Relaxed point defects in YNiBi (F-43m)

Each is one defect in a periodic cell, named by the atoms that it adds and removes. Nearby atoms may have rearranged, and its site needn't be the most stable one. Unless it was free, the lattice is the bulk crystal's, which may come from another functional.

One Y vacancy (Bi36Ni36Y35, charge -3), relaxed in r2SCAN:
107
Lattice="0 -6.4495 12.8989 12.8989 0 6.4495 -6.4495 12.8989 0" pbc="T T T"
Ni -1.608 4.829 1.609
Ni 1.674 1.672 1.668
Bi 0.004 -0.005 3.072
Y 3.217 0.009 3.208
Y 0.01 3.208 3.203
Bi 3.235 3.23 3.233
Bi -0.005 6.434 3.219
Y -3.226 6.451 3.227
Bi -3.228 9.67 3.222
Y 0.001 9.675 3.222
Bi -0.003 12.891 3.221
Ni 1.616 -1.604 4.827
Ni -1.602 1.613 4.823
Ni 4.859 1.624 4.846
Ni 1.621 4.847 4.843
Ni -1.609 8.063 4.84
Ni 4.842 8.079 4.845
Ni 1.626 11.294 4.84
Y 0.011 0.002 6.391
Bi 3.247 -0.003 6.436
Y 6.514 0.01 6.448
Bi 9.82 -0.002 6.446
Y -3.221 3.226 6.446
Bi 0.003 3.218 6.436
Y 3.237 3.231 6.448
Y 9.693 3.215 6.442
Y 0.002 6.452 6.449
Bi 0.006 9.672 6.445
Bi 6.458 3.243 6.454
Bi -3.23 6.446 6.456
Bi 9.67 6.445 6.45
Bi 3.225 6.456 6.452
Y 6.451 6.51 6.459
Y -3.222 9.679 6.45
Y 3.243 9.697 6.458
Bi 6.447 9.815 6.451
Ni 4.852 -1.605 8.058
Ni 1.623 1.614 8.051
Ni 8.077 1.618 8.06
Ni -1.605 4.834 8.056
Ni 4.84 4.852 8.071
Ni -4.84 8.063 8.074
Ni 1.607 8.059 8.071
Ni 8.058 8.075 8.065
Ni 4.782 11.233 8.119
Bi 0.004 -0.017 9.647
Y -0.007 -3.24 9.687
Bi 3.222 -3.23 9.67
Y 6.447 -3.224 9.676
Y 3.23 -0.005 9.668
Bi 6.456 0 9.671
Y 9.699 -0.001 9.655
Bi -3.219 3.21 9.662
Y -0.001 3.217 9.671
Bi 3.223 3.218 9.673
Y 6.458 3.233 9.678
Bi 9.673 3.223 9.673
Y -3.245 6.445 9.695
Bi -0.015 6.438 9.674
Y 3.222 6.455 9.685
Bi 6.444 6.454 9.696
Bi 3.212 9.662 9.682
Y 6.443 9.694 9.663
Ni -4.78 4.781 11.232
Ni 1.61 -1.621 11.283
Ni 8.056 -1.612 11.29
Ni -1.604 1.597 11.277
Ni 4.839 1.617 11.286
Ni 1.602 4.833 11.289
Ni 8.059 4.845 11.3
Ni -1.625 8.059 11.292
Ni 4.829 8.059 11.306
Bi -0.002 -3.38 12.895
Y 3.205 -3.243 12.904
Bi 6.433 -3.231 12.895
Y 9.671 -3.224 12.902
Y -0.002 -0.059 12.891
Bi 3.22 -0.016 12.891
Y 6.45 0.004 12.9
Bi 9.672 -0.004 12.882
Y -3.242 3.238 12.892
Bi -0.014 3.196 12.894
Y 3.219 3.224 12.906
Bi 6.442 3.222 12.906
Bi -3.378 6.442 12.899
Y -0.059 6.443 12.9
Bi 3.197 6.438 12.908
Bi 6.449 9.671 12.895
Y 6.442 6.455 12.962
Ni 8.045 -4.832 14.506
Ni 4.843 -1.602 14.515
Ni 11.286 -1.602 14.494
Ni 1.609 1.603 14.506
Ni 8.068 1.612 14.504
Ni -1.622 4.839 14.507
Ni 4.835 4.843 14.526
Y 6.453 -3.218 16.126
Bi 9.659 -3.218 16.109
Y 3.227 0.007 16.124
Bi 6.445 0.009 16.124
Y 9.677 0.001 16.12
Bi 3.22 3.219 16.122
Y 6.456 3.246 16.144
Y 3.237 6.46 16.141
Bi 6.443 6.446 16.27
Ni 11.228 -4.774 17.678
Ni 8.058 -1.591 17.734
